Relaxed structures from a DFT study of an N vacancy near the interface of Si3N4 on the polar faces of GaN

They can include metastable forms and reference structures, such as a clean host or a free molecule. Learned potentials proposed many of the starting structures, and made any amorphous part.

A periodic cell (Ga75H21N145Si50, charge -3), relaxed in r2SCAN:
291
Lattice="11.4786 0 0 -0.4415 11.4701 0 -0.2932 -0.2245 23.9293" pbc="T T T"
H 7.219 10.318 0.008
N 10.16 1.228 0.423
N 0.031 6.633 0.527
N 9.176 4.409 0.672
N 1.676 0.432 0.822
N 6.98 1.973 0.771
N 3.829 2.717 0.828
N 0.753 3.568 0.828
N 6.126 4.981 0.754
N 3.046 5.78 0.843
N 2.149 8.86 0.823
N 10.527 9.636 0.772
N 4.292 11.092 0.766
N 8.292 7.361 0.91
N 5.248 8.08 0.876
N 7.403 10.411 0.996
Ga 8.726 2.498 1.259
Ga 10.126 7.841 1.349
Ga 9.224 10.978 1.316
Ga 6.518 0.287 1.446
Ga 0.39 1.677 1.362
Ga 5.684 3.173 1.415
Ga 10.939 4.878 1.427
Ga 4.739 6.261 1.411
Ga 1.772 7.031 1.372
Ga 0.823 10.188 1.392
Ga 3.357 0.904 1.456
Ga 2.573 4.092 1.465
Ga 7.841 5.566 1.459
Ga 6.983 8.62 1.549
Ga 3.899 9.342 1.481
N 0.34 1.747 3.332
N 8.775 2.519 3.27
N 10.949 4.84 3.344
N 1.67 7.094 3.349
N 10.087 7.854 3.304
N 9.206 10.947 3.287
N 6.508 0.215 3.387
N 3.451 0.959 3.4
N 5.636 3.272 3.366
N 2.552 4.009 3.401
N 7.857 5.561 3.372
N 4.793 6.316 3.371
N 6.977 8.625 3.447
N 3.881 9.377 3.393
N 0.789 10.131 3.36
Ga 1.66 0.455 4.003
Ga 10.071 1.248 3.995
Ga 6.995 2.011 3.976
Ga 3.884 2.744 4.038
Ga 0.784 3.515 4.009
Ga 9.189 4.281 4.004
Ga 6.091 5.042 4.033
Ga 3.002 5.813 3.995
Ga -0.079 6.612 4.035
Ga 8.332 7.347 4.019
Ga 5.197 8.09 4.038
Ga 2.096 8.869 4.026
Ga 10.505 9.648 3.996
Ga 7.438 10.448 3.992
Ga 4.323 11.167 4.055
N 6.985 2.01 5.936
N 8.305 7.367 5.946
N 7.432 10.452 5.925
N 1.665 0.46 5.97
N 10.072 1.239 5.954
N 3.888 2.755 5.985
N 0.792 3.518 5.959
N 9.187 4.301 5.954
N 6.104 5.054 5.972
N 2.994 5.813 5.951
N -0.105 6.601 5.982
N 5.173 8.104 5.953
N 2.096 8.885 5.967
N 10.495 9.64 5.956
N 4.318 11.173 5.992
Ga 6.952 8.66 6.522
Ga 6.535 0.229 6.602
Ga 3.422 0.977 6.637
Ga 0.356 1.739 6.639
Ga 8.744 2.511 6.601
Ga 5.66 3.269 6.616
Ga 2.557 4.032 6.616
Ga 10.96 4.798 6.609
Ga 7.868 5.598 6.618
Ga 4.761 6.314 6.604
Ga 1.679 7.096 6.608
Ga 3.86 9.385 6.61
Ga 0.772 10.153 6.647
Ga 9.19 10.923 6.616
Ga 10.038 7.878 6.67
N 6.871 8.729 8.403
N 8.745 2.516 8.549
N 4.769 6.305 8.543
N 1.687 7.095 8.544
N 3.828 9.388 8.544
N 6.51 0.241 8.556
N 3.417 0.986 8.594
N 0.369 1.731 8.609
N 5.659 3.276 8.566
N 2.565 4.025 8.571
N 10.986 4.791 8.552
N 7.878 5.635 8.559
N 10.006 7.883 8.636
N 0.766 10.148 8.618
N 9.188 10.918 8.569
Ga 5.18 8.117 9.12
Ga 10.066 1.228 9.211
Ga 6.981 2.006 9.206
Ga 3.896 2.769 9.236
Ga 9.194 4.327 9.151
Ga 6.142 5.062 9.196
Ga 3.001 5.811 9.208
Ga -0.091 6.603 9.169
Ga 2.092 8.865 9.241
Ga 7.402 10.425 9.163
Ga 4.295 11.158 9.177
Ga 1.677 0.44 9.308
Ga 0.823 3.512 9.258
Ga 8.136 7.491 9.329
Ga 10.487 9.65 9.329
N 9.263 4.269 11.064
N 6.267 5.049 11.135
N 3.056 5.777 11.15
N 0.047 6.562 11.075
N 5.172 8.062 11.053
N 7.41 10.404 11.127
N 4.268 11.106 11.121
N 10.074 1.193 11.155
N 7.002 1.961 11.175
N 3.947 2.769 11.2
N 2.133 8.826 11.198
N 1.718 0.401 11.317
N 0.868 3.482 11.258
N 10.498 9.617 11.346
Ga 7.065 8.469 11.439
Ga 6.483 0.14 11.711
Ga 8.791 2.53 11.714
Ga 11.007 4.824 11.662
Ga 8.124 5.771 11.716
Ga 4.854 6.254 11.68
Ga 10.019 7.659 11.748
Ga 3.506 0.977 11.847
Ga 5.739 3.283 11.783
Ga 1.731 7.028 11.828
Ga 3.917 9.295 11.755
Ga 9.118 10.927 11.847
Ga 0.348 1.683 11.874
Ga 2.631 4.043 11.924
Ga 0.871 10.049 12.02
H 0.177 1.551 13.419
N 6.1 -0.061 13.539
H 4.006 1.218 13.526
N 7.047 8.234 13.46
N 8.966 2.929 13.572
N 10.818 5.174 13.609
N 5.009 6.11 13.592
N 8.089 5.747 13.717
N 10.066 7.819 13.692
N 4.092 8.677 13.746
N 2.973 4.255 13.809
N 1.453 7.089 13.763
N 5.612 3.174 13.86
N 9.013 -0.014 13.961
H 0.009 4.508 14.015
N 1.605 9.78 13.983
H 6.577 3.405 14.116
Si 9.167 4.547 14.107
Si 8.448 7.404 14.124
Si 5.555 7.612 14.128
H 4.297 9.618 14.117
Si 4.586 4.651 14.336
Si -0.174 6.813 14.278
Si 5.5 1.297 14.487
H 0.464 2.638 14.455
Si 2.426 8.31 14.481
H 9.309 10.941 14.482
Si 6.946 11.18 14.615
Si 8.817 1.692 14.721
N 0.58 3.357 15.179
N 7.215 1.368 15.254
Si 2.201 3.88 15.269
Si 0.926 10.563 15.26
N 1.54 0.775 15.505
N 10.701 10.609 15.687
N 9.229 4.291 15.779
N 8.495 7.869 15.848
N 4.646 0.408 15.914
N 10.099 1.803 15.923
N 3.389 2.707 15.853
N 5.734 7.644 15.864
N 6.602 10.162 15.923
N -0.355 6.758 16.036
N 4.729 4.815 16.079
Si 10.635 3.422 16.184
N 2.837 8.011 16.179
Si -0.09 0.775 16.265
Si 3.035 1.144 16.285
H 9.089 5.098 16.37
N 1.975 5.225 16.41
Si 7.065 8.58 16.428
Si 9.829 7.571 16.882
Si 4.419 7.903 16.874
N 1.325 10.012 16.916
Si 5.28 10.842 16.904
H 6.411 2.006 17.013
Si 4.563 3.32 16.963
Si 3.479 5.375 17.193
Si 0.523 5.722 17.161
Si -0.329 10.178 17.305
N 4.286 9.541 17.538
N -0.381 4.18 17.625
Si 2.549 9.134 17.599
N 5.719 2.333 17.699
H 6.83 6.029 17.825
N 2.595 1.339 17.93
N 10.334 8.895 17.943
N -0.124 0.297 18.001
N 9.414 6.426 18.085
N 4.109 6.677 18.091
N 7.106 8.749 18.147
N 6.876 0.101 18.166
N 3.53 3.984 18.193
H 2.032 0.61 18.339
H 8.775 2.118 18.591
N 0.627 6.721 18.599
Si 7.944 5.978 18.784
Si 2.686 2.723 18.925
Si 7.389 10.342 18.872
Si 10.074 3.868 19.048
Si 5.94 1.26 19.131
N 9.647 2.186 19.11
N 8.367 4.412 19.329
N 2.131 8.827 19.338
Si 10.379 0.67 19.408
Si 10.582 6.497 19.369
N 8.995 10.653 19.497
Si 10.127 9.28 19.637
Si 6.517 8.113 19.711
Si 4.299 6.263 19.814
N 4.99 -0.071 19.938
Si 1.624 7.25 19.945
N 1.309 3.019 19.952
N 3.815 2.294 20.12
N 10.933 4.961 20.076
N 5.445 4.887 20.158
N 7.512 6.847 20.238
N 2.59 5.846 20.269
N 9.914 7.757 20.316
N 4.912 7.909 20.271
N 6.651 9.742 20.309
N 6.408 2.462 20.354
Si 7.125 4.026 20.429
N 2.155 0.306 20.503
Si 1.131 4.638 20.609
N -0.011 9.875 20.592
Si 1.735 10.05 20.574
Si 4.906 3.356 20.747
Si 3.788 0.733 20.786
Si 4.794 9.73 20.794
Si 1.139 1.588 21.042
N 11.001 0.928 21.114
H -0.369 10.692 21.104
Si 8.706 7.359 21.465
H 0.186 8.22 21.517
N 0.722 7.353 21.556
N 3.152 9.869 21.665
Si 7.27 10.089 21.91
N 8.371 0.277 22.128
N 7.369 4.292 22.163
N 0.78 4.819 22.314
N 9.553 6.016 22.35
N 8.212 8.737 22.303
N 4.523 3.629 22.402
N 5.538 10.146 22.392
H 7.577 0.813 22.5
N 4.086 0.935 22.46
Si 9.819 1.244 22.501
N 1.68 2.296 22.524
N 10.125 3.027 22.503
H 5.503 6.106 22.545
Si -0.154 6.231 22.651
Si 8.972 4.387 22.834
Si 5.792 4.712 22.941
Si 3.43 2.4 23.041
Si 0.38 3.342 23.04
Si 4.056 10.824 22.955
H 1.904 8.63 23.73
H 10.171 9.399 23.68
H 7.945 7.287 23.829
H 4.99 7.905 23.786

A periodic cell (Ga75H21N145Si50, charge -1), relaxed in r2SCAN:
291
Lattice="11.4786 0 0 -0.4415 11.4701 0 -0.2932 -0.2245 23.9293" pbc="T T T"
H 7.26 10.3 0.021
N 10.169 1.233 0.444
N 0.043 6.63 0.538
N 9.19 4.405 0.683
N 1.7 0.436 0.834
N 7.003 1.965 0.802
N 3.85 2.714 0.841
N 0.772 3.568 0.834
N 6.143 4.979 0.767
N 2.185 8.858 0.825
N 10.551 9.639 0.78
N 4.314 11.09 0.783
N 3.076 5.775 0.859
N 8.316 7.356 0.925
N 5.279 8.076 0.897
N 7.429 10.403 1.01
Ga 8.747 2.501 1.264
Ga 10.148 7.842 1.347
Ga 9.242 10.975 1.322
Ga 0.414 1.679 1.361
Ga 5.704 3.172 1.42
Ga 10.957 4.873 1.419
Ga 4.767 6.26 1.427
Ga 1.8 7.029 1.357
Ga 0.858 10.185 1.381
Ga 6.543 0.272 1.456
Ga 3.384 0.902 1.46
Ga 2.595 4.087 1.467
Ga 7.857 5.561 1.465
Ga 3.934 9.337 1.499
Ga 7.012 8.615 1.564
N 0.369 1.74 3.335
N 8.809 2.511 3.279
N 10.976 4.827 3.335
N 1.716 7.089 3.338
N 10.125 7.848 3.305
N 0.837 10.126 3.35
N 9.231 10.943 3.296
N 6.552 0.194 3.407
N 3.492 0.949 3.406
N 5.672 3.263 3.379
N 2.584 4.002 3.406
N 7.891 5.552 3.38
N 4.837 6.315 3.395
N 3.933 9.361 3.416
N 7.021 8.612 3.463
Ga 1.697 0.452 3.993
Ga 10.104 1.24 4.003
Ga 7.028 1.994 3.977
Ga 3.917 2.736 4.037
Ga 0.815 3.509 4.003
Ga 9.22 4.275 4.004
Ga 6.128 5.032 4.046
Ga 3.043 5.806 3.989
Ga -0.028 6.596 4.004
Ga 8.37 7.335 4.023
Ga 2.14 8.861 4.02
Ga 10.55 9.656 3.967
Ga 7.472 10.421 4.026
Ga 5.256 8.082 4.079
Ga 4.362 11.157 4.065
N 7.025 1.98 5.943
N 3.046 5.8 5.945
N -0.031 6.567 5.934
N 10.552 9.668 5.911
N 1.706 0.463 5.959
N 10.102 1.231 5.963
N 3.922 2.745 5.982
N 0.822 3.507 5.954
N 9.219 4.289 5.955
N 6.154 5.036 5.987
N 8.376 7.348 5.952
N 5.264 8.092 6.012
N 2.153 8.875 5.962
N 7.471 10.398 5.977
N 4.363 11.158 6.003
Ga 6.582 0.197 6.62
Ga 3.465 0.965 6.629
Ga 0.392 1.73 6.635
Ga 8.775 2.504 6.611
Ga 5.696 3.243 6.61
Ga 2.59 4.021 6.608
Ga 10.992 4.789 6.6
Ga 7.914 5.592 6.637
Ga 4.806 6.293 6.616
Ga 1.735 7.084 6.59
Ga 10.147 7.882 6.564
Ga 7.052 8.601 6.636
Ga 3.919 9.366 6.619
Ga 0.83 10.153 6.622
Ga 9.233 10.911 6.621
N 10.994 4.788 8.547
N 1.758 7.086 8.523
N 10.222 7.929 8.46
N 3.917 9.349 8.549
N 6.57 0.172 8.578
N 3.465 0.964 8.577
N 0.393 1.725 8.603
N 8.761 2.516 8.56
N 5.685 3.232 8.552
N 2.579 4.009 8.561
N 7.91 5.647 8.585
N 4.801 6.271 8.55
N 7.055 8.582 8.587
N 0.852 10.165 8.583
N 9.226 10.91 8.575
Ga -0.017 6.604 9.118
Ga 10.084 1.231 9.209
Ga 6.999 1.962 9.208
Ga 3.907 2.748 9.223
Ga 9.195 4.335 9.171
Ga 6.15 5.02 9.19
Ga 3.026 5.791 9.203
Ga 5.255 8.062 9.152
Ga 2.152 8.859 9.223
Ga 7.466 10.36 9.227
Ga 4.332 11.131 9.183
Ga 1.723 0.45 9.294
Ga 0.828 3.514 9.253
Ga 10.578 9.686 9.277
Ga 8.517 7.442 9.36
N -0.043 6.623 11.033
N 10.018 1.25 11.144
N 9.105 4.425 11.091
N 6.024 4.882 11.119
N 2.959 5.776 11.143
N 5.146 8.012 11.071
N 4.269 11.075 11.117
N 6.977 1.894 11.172
N 3.849 2.724 11.174
N 0.776 3.523 11.245
N 2.122 8.836 11.178
N 7.429 10.236 11.183
N 1.715 0.44 11.277
N 10.595 9.803 11.313
Ga 10.015 7.925 11.519
Ga 10.905 4.89 11.641
Ga 6.493 0.051 11.719
Ga 8.732 2.599 11.698
Ga 4.742 6.212 11.7
Ga 6.987 8.272 11.666
Ga 5.627 3.142 11.781
Ga 7.656 5.766 11.751
Ga 1.656 7.051 11.807
Ga 3.905 9.271 11.753
Ga 3.484 0.946 11.864
Ga 0.316 1.701 11.853
Ga 2.563 4.034 11.917
Ga 9.106 10.965 11.852
Ga 0.918 10.113 12.015
H 0.179 1.515 13.394
N 6.082 -0.049 13.548
H 3.813 1.114 13.456
N 9.936 7.81 13.5
N 8.915 2.949 13.554
N 10.754 5.208 13.574
N 4.985 6.095 13.602
N 6.953 8.31 13.616
N 8.024 5.777 13.685
N 1.37 7.132 13.73
N 2.934 4.258 13.792
N 4.035 8.666 13.753
N 9.005 -0.014 13.934
N 5.555 3.109 13.868
H -0.048 4.552 13.991
N 1.565 9.815 13.97
H 6.53 3.354 14.079
Si 9.109 4.576 14.071
Si 8.373 7.429 14.127
H 4.243 9.606 14.125
Si -0.27 6.857 14.199
Si 5.476 7.602 14.195
Si 4.542 4.633 14.345
H 0.42 2.664 14.43
Si 5.563 1.296 14.549
Si 2.362 8.327 14.479
H 9.307 10.956 14.469
Si 6.943 11.147 14.611
Si 8.806 1.7 14.702
N 0.529 3.396 15.139
N 7.225 1.351 15.265
Si 2.155 3.895 15.256
Si 0.886 10.595 15.254
N 1.503 0.803 15.506
N 9.184 4.323 15.743
N 10.66 10.635 15.68
N 8.471 7.887 15.838
N 4.632 0.44 15.904
N 10.072 1.829 15.905
N 3.342 2.728 15.852
N 5.682 7.633 15.911
N 6.572 10.165 15.937
N -0.411 6.809 15.975
N 4.694 4.818 16.081
Si 10.591 3.455 16.157
N 2.788 8.033 16.175
Si -0.123 0.801 16.271
Si 3.003 1.165 16.28
H 9.035 5.122 16.345
N 1.939 5.249 16.386
Si 7.028 8.581 16.431
Si 9.795 7.594 16.88
Si 4.363 7.917 16.9
N 1.283 10.033 16.903
Si 5.255 10.854 16.914
H 6.397 2.039 17.045
Si 4.522 3.329 16.972
Si 0.482 5.764 17.116
Si 3.433 5.382 17.193
Si -0.37 10.198 17.3
N 4.239 9.565 17.536
N 11.059 4.212 17.595
Si 2.502 9.16 17.598
N 5.682 2.347 17.711
H 6.799 6.042 17.833
N 2.586 1.337 17.933
N 10.298 8.915 17.94
N -0.156 0.316 18.001
N 9.387 6.439 18.073
N 4.051 6.684 18.098
N 6.849 0.112 18.172
N 3.485 3.992 18.195
N 7.084 8.756 18.15
H 2.039 0.597 18.345
H 8.746 2.134 18.635
N 0.596 6.747 18.566
Si 7.921 5.989 18.783
Si 2.662 2.721 18.934
Si 7.367 10.351 18.874
Si 10.057 3.885 19.035
Si 5.913 1.267 19.143
N 9.637 2.203 19.121
N 8.349 4.423 19.325
N 2.101 8.842 19.337
Si 10.356 0.682 19.417
Si 10.56 6.51 19.353
N 8.972 10.667 19.506
Si 10.106 9.291 19.641
Si 6.498 8.116 19.714
Si 4.268 6.268 19.817
Si 1.596 7.259 19.927
N 4.974 -0.068 19.952
N 1.284 3.018 19.96
N 3.797 2.299 20.131
N 10.922 4.976 20.062
N 5.421 4.896 20.164
N 7.495 6.852 20.244
N 2.554 5.851 20.263
N 9.896 7.763 20.311
N 4.89 7.914 20.269
N 6.636 9.746 20.314
N 6.394 2.471 20.36
Si 7.112 4.034 20.43
N 2.14 0.31 20.515
Si 1.115 4.647 20.602
N -0.033 9.883 20.599
Si 1.715 10.055 20.586
Si 3.773 0.736 20.798
Si 4.891 3.363 20.753
Si 4.779 9.731 20.802
N 10.986 0.931 21.135
Si 1.128 1.593 21.054
H -0.391 10.699 21.112
Si 8.694 7.364 21.464
H 0.16 8.226 21.515
N 0.701 7.362 21.554
N 3.138 9.87 21.678
Si 7.26 10.088 21.913
N 8.364 0.279 22.152
N 7.367 4.294 22.17
N 0.771 4.825 22.313
N 8.206 8.739 22.315
N 4.523 3.631 22.416
N 9.547 6.021 22.36
N 5.531 10.14 22.403
H 7.567 0.812 22.522
N 4.081 0.933 22.475
Si 9.805 1.254 22.503
N 1.679 2.298 22.535
N 10.124 3.03 22.52
H 5.502 6.113 22.566
Si -0.162 6.234 22.645
Si 8.972 4.391 22.836
Si 5.793 4.715 22.947
Si 3.434 2.401 23.049
Si 0.386 3.349 23.042
Si 4.055 10.822 22.962
H 1.956 8.635 23.733
H 10.184 9.401 23.688
H 7.966 7.283 23.844
H 5.023 7.902 23.807

A periodic cell (Ga75H21N145Si50, charge +2, net moment 1 μB), relaxed in r2SCAN:
291
Lattice="11.4786 0 0 -0.4415 11.4701 0 -0.2932 -0.2245 23.9293" pbc="T T T"
H 7.242 10.297 0.03
N 10.158 1.232 0.447
N 0.031 6.63 0.549
N 9.183 4.405 0.691
N 1.684 0.434 0.85
N 6.992 1.968 0.809
N 3.838 2.715 0.842
N 0.761 3.567 0.84
N 6.13 4.983 0.768
N 2.166 8.858 0.835
N 10.536 9.636 0.789
N 4.302 11.092 0.784
N 3.055 5.778 0.881
N 8.303 7.356 0.937
N 5.265 8.081 0.901
N 7.416 10.404 1.019
Ga 8.739 2.5 1.245
Ga 10.133 7.84 1.347
Ga 9.23 10.974 1.313
Ga 6.527 0.274 1.444
Ga 0.4 1.681 1.355
Ga 5.689 3.174 1.405
Ga 10.95 4.876 1.418
Ga 4.754 6.264 1.411
Ga 1.78 7.032 1.364
Ga 0.839 10.183 1.382
Ga 3.373 0.902 1.451
Ga 2.58 4.083 1.462
Ga 7.845 5.56 1.46
Ga 3.915 9.34 1.49
Ga 6.998 8.615 1.563
N 0.352 1.744 3.339
N 8.794 2.507 3.275
N 10.965 4.835 3.346
N 10.102 7.848 3.321
N 9.217 10.939 3.304
N 6.531 0.198 3.406
N 3.472 0.949 3.407
N 5.651 3.263 3.373
N 2.567 4.003 3.411
N 7.873 5.551 3.391
N 4.812 6.319 3.391
N 1.688 7.092 3.358
N 3.906 9.366 3.416
N 0.81 10.124 3.365
N 7 8.613 3.476
Ga 7.01 1.998 3.947
Ga 1.679 0.453 3.975
Ga 10.089 1.24 3.983
Ga 3.897 2.735 4.019
Ga 0.8 3.51 3.99
Ga 9.21 4.267 3.975
Ga 6.097 5.03 4.012
Ga 3.02 5.807 3.971
Ga -0.054 6.603 4.012
Ga 8.349 7.336 4.011
Ga 2.118 8.865 4.014
Ga 10.528 9.649 3.968
Ga 7.454 10.432 3.998
Ga 4.341 11.16 4.048
Ga 5.223 8.086 4.051
N 7.005 1.989 5.932
N 9.212 4.277 5.943
N 3.016 5.807 5.948
N 10.525 9.648 5.947
N 1.683 0.46 5.96
N 10.09 1.226 5.958
N 3.896 2.744 5.978
N 0.804 3.513 5.956
N 6.109 5.033 5.97
N -0.072 6.586 5.977
N 8.338 7.346 5.981
N 5.221 8.098 6.001
N 2.126 8.878 5.972
N 7.45 10.417 5.967
N 4.339 11.162 6.001
Ga 7.877 5.543 6.536
Ga 6.992 8.635 6.548
Ga 6.553 0.214 6.586
Ga 3.441 0.968 6.609
Ga 0.378 1.734 6.612
Ga 8.759 2.49 6.575
Ga 5.666 3.238 6.577
Ga 2.572 4.024 6.586
Ga 10.979 4.787 6.584
Ga 4.774 6.3 6.585
Ga 1.713 7.09 6.582
Ga 10.105 7.882 6.581
Ga 3.886 9.378 6.6
Ga 0.809 10.157 6.608
Ga 9.214 10.919 6.598
N 8.755 2.501 8.541
N 5.661 3.235 8.54
N 7.87 5.564 8.522
N 4.779 6.29 8.545
N 1.71 7.094 8.536
N 6.988 8.631 8.547
N 6.546 0.195 8.563
N 3.443 0.967 8.574
N 0.386 1.73 8.596
N 2.572 4.02 8.555
N 10.988 4.795 8.551
N 10.092 7.908 8.596
N 3.886 9.361 8.55
N 0.811 10.15 8.593
N 9.211 10.915 8.57
Ga 8.316 7.351 8.977
Ga 9.21 4.292 9.115
Ga 6.102 5.01 9.134
Ga -0.048 6.596 9.125
Ga 5.207 8.081 9.122
Ga 10.088 1.235 9.186
Ga 6.988 1.981 9.176
Ga 3.889 2.75 9.204
Ga 0.834 3.512 9.233
Ga 3.002 5.797 9.184
Ga 2.129 8.865 9.213
Ga 7.447 10.418 9.173
Ga 4.314 11.146 9.166
Ga 1.706 0.449 9.271
Ga 10.544 9.707 9.273
N 9.193 4.365 11.048
N 10.064 1.248 11.131
N 6.115 4.978 11.093
N 3.001 5.796 11.136
N -0.058 6.641 11.054
N 5.243 8.037 11.066
N 4.282 11.094 11.109
N 6.996 1.963 11.152
N 3.888 2.76 11.164
N 0.821 3.534 11.237
N 2.146 8.835 11.179
N 7.453 10.385 11.153
N 1.722 0.441 11.261
N 10.561 9.786 11.318
Ga 6.469 0.169 11.718
Ga 8.776 2.553 11.697
Ga 10.967 4.868 11.661
Ga 4.777 6.245 11.71
Ga 6.902 8.671 11.733
Ga 5.647 3.187 11.788
Ga 7.803 5.473 11.77
Ga 1.71 7.049 11.824
Ga 10.332 7.99 11.817
Ga 3.922 9.297 11.757
Ga 3.493 0.972 11.864
Ga 0.353 1.719 11.857
Ga 2.597 4.047 11.932
Ga 9.129 11.031 11.91
Ga 0.987 10.145 12.035
H 3.767 1.111 13.441
H 0.205 1.507 13.389
N 6.117 -0.017 13.545
N 8.956 2.957 13.54
N 10.815 5.199 13.585
N 8.119 5.784 13.603
N 5.032 6.079 13.591
N 10.015 7.817 13.634
N 6.997 8.246 13.551
N 1.409 7.133 13.734
N 4.072 8.673 13.732
N 2.948 4.277 13.796
N 9.042 -0.01 13.929
N 5.579 3.122 13.856
H 0.003 4.524 14.011
N 1.58 9.819 13.956
H 6.55 3.365 14.088
Si 9.187 4.567 14.085
Si 8.418 7.427 14.149
H 4.285 9.603 14.129
Si 5.488 7.584 14.198
Si -0.188 6.813 14.293
Si 4.553 4.632 14.362
H 0.454 2.646 14.462
Si 2.394 8.338 14.491
H 9.343 10.974 14.494
Si 5.594 1.314 14.582
Si 6.973 11.181 14.626
Si 8.844 1.722 14.714
N 0.55 3.403 15.144
N 7.264 1.376 15.267
Si 2.177 3.899 15.273
Si 0.9 10.599 15.256
N 1.523 0.805 15.499
N 9.208 4.332 15.745
N 10.673 10.638 15.671
N 3.376 2.731 15.837
N 8.476 7.854 15.841
N 4.66 0.446 15.896
N 10.103 1.835 15.902
N 5.706 7.645 15.893
N 6.6 10.163 15.914
N -0.383 6.782 16.018
N 4.715 4.825 16.082
Si 10.62 3.455 16.183
N 2.815 8.034 16.161
Si -0.1 0.798 16.288
Si 3.022 1.172 16.28
H 9.042 5.11 16.372
N 1.956 5.253 16.393
Si 7.047 8.584 16.452
Si 9.809 7.58 16.908
Si 4.384 7.918 16.902
N 1.293 10.014 16.886
Si 5.278 10.857 16.924
Si 4.543 3.333 16.984
H 6.438 2.061 17.074
Si 3.451 5.387 17.205
Si 0.509 5.741 17.168
Si -0.36 10.189 17.299
N 4.255 9.567 17.521
N 11.077 4.205 17.616
Si 2.516 9.161 17.61
N 5.698 2.35 17.718
H 6.816 6.033 17.838
N 2.593 1.347 17.922
N 10.302 8.909 17.937
N -0.141 0.308 18
N 9.398 6.423 18.084
N 4.074 6.691 18.096
N 6.854 0.11 18.168
N 3.496 3.993 18.191
N 7.093 8.758 18.153
H 2.061 0.602 18.346
N 0.608 6.745 18.588
H 8.725 2.135 18.702
Si 7.928 5.98 18.801
Si 2.676 2.722 18.94
Si 7.376 10.355 18.886
N 9.652 2.197 19.114
Si 10.065 3.876 19.064
Si 5.91 1.266 19.158
N 8.361 4.416 19.341
N 2.112 8.845 19.334
Si 10.367 0.677 19.424
Si 10.569 6.504 19.377
N 8.984 10.665 19.5
Si 10.112 9.289 19.649
Si 6.507 8.116 19.727
Si 4.284 6.268 19.831
Si 1.61 7.263 19.948
N 4.98 -0.079 19.951
N 1.306 3.021 19.968
N 3.83 2.286 20.11
N 10.937 4.97 20.077
N 5.432 4.892 20.166
N 7.502 6.851 20.25
N 2.57 5.854 20.268
N 9.899 7.763 20.317
N 4.897 7.916 20.271
N 6.645 9.746 20.32
N 6.409 2.463 20.371
Si 7.121 4.028 20.443
N 2.146 0.315 20.505
Si 1.133 4.647 20.619
N -0.024 9.883 20.593
Si 1.721 10.06 20.586
Si 3.78 0.729 20.798
Si 4.902 3.358 20.759
Si 4.783 9.727 20.809
N 10.992 0.929 21.137
Si 1.133 1.59 21.059
H -0.385 10.694 21.114
Si 8.697 7.365 21.477
H 0.167 8.228 21.522
N 0.707 7.364 21.562
N 3.139 9.871 21.678
Si 7.263 10.088 21.922
N 8.365 0.28 22.145
N 7.365 4.297 22.18
N 0.78 4.826 22.327
N 8.209 8.74 22.327
N 4.518 3.632 22.415
N 9.55 6.022 22.367
N 5.532 10.139 22.409
H 7.56 0.826 22.476
N 4.08 0.934 22.474
Si 9.803 1.255 22.499
N 1.676 2.295 22.542
N 10.122 3.03 22.523
H 5.495 6.12 22.566
Si -0.16 6.234 22.651
Si 8.971 4.393 22.841
Si 5.787 4.722 22.944
Si 3.429 2.401 23.048
Si 0.382 3.348 23.045
Si 4.053 10.822 22.961
H 1.931 8.632 23.742
H 10.169 9.393 23.696
H 5.014 7.913 23.81
H 7.954 7.286 23.854
